Relaxed crystal structures

Zn2AuInTe4 (I-42m), relaxed in HSEsol:
{"group": "I-42m", "cell": {"a": 6.216, "c": 12.408}, "sites": [["Zn", "4d", 0, 0.5, 0.25], ["Au", "2a", 0, 0, 0], ["In", "2b", 0, 0, 0.5], ["Te", "8i", 0.2549, 0.2549, 0.3682]]}

Zn2AuGaTe4 (I-42m), relaxed in HSEsol:
{"group": "I-42m", "cell": {"a": 6.135, "c": 12.094}, "sites": [["Zn", "4d", 0, 0.5, 0.25], ["Au", "2a", 0, 0, 0], ["Ga", "2b", 0, 0, 0.5], ["Te", "8i", 0.2437, 0.2437, 0.3732]]}

Cu2InGaTe4 (I-42m), relaxed in HSEsol:
{"group": "I-42m", "cell": {"a": 6.077, "c": 12.124}, "sites": [["Cu", "4d", 0, 0.5, 0.25], ["In", "2a", 0, 0, 0], ["Ga", "2b", 0, 0, 0.5], ["Te", "8i", 0.238, 0.238, 0.3646]]}

MgCd3Te4 (I-42m), relaxed in HSEsol:
{"group": "I-42m", "cell": {"a": 6.47, "c": 12.921}, "sites": [["Cd", "4d", 0, 0.5, 0.25], ["Cd", "2a", 0, 0, 0], ["Mg", "2b", 0, 0, 0.5], ["Te", "8i", 0.2479, 0.2479, 0.376]]}
